Relaxed structures from a DFT study of the gas-phase insertion PtCl2(CO)2 + SiH2 → Pt(SiH2Cl)Cl(CO)2

They can include metastable forms and fragments. Learned potentials proposed many of the starting structures.

A free molecule (2 C, 2 Cl, 2 H, 2 O, 1 Pt and 1 Si atoms, singlet), relaxed in ωB97X-D3(BJ):
10
pbc="F F F"
Pt 0.62 0.087 0.257
C 0.642 0.889 -1.436
O 0.662 1.376 -2.46
C 2.578 0.434 0.893
O 3.615 0.582 1.307
Cl 0.179 -0.996 2.241
Si -1.63 -0.535 -0.01
H -2.461 0.118 1.021
H -1.755 -2.006 0.018
Cl -2.45 0.052 -1.83

The reactants' complex (2 C, 2 Cl, 2 H, 2 O, 1 Pt and 1 Si atoms, singlet), relaxed in ωB97X-D3(BJ):
10
pbc="F F F"
Pt -0.692 0.307 0.043
C -1.974 -0.751 -0.841
O -2.763 -1.383 -1.345
C 0.463 0.568 -1.473
O 1.109 0.755 -2.379
Cl 0.693 1.755 1.246
Cl -2.114 0.151 1.831
Si 2.035 -0.197 1.562
H 2.442 -0.129 0.089
H 0.801 -1.076 1.267
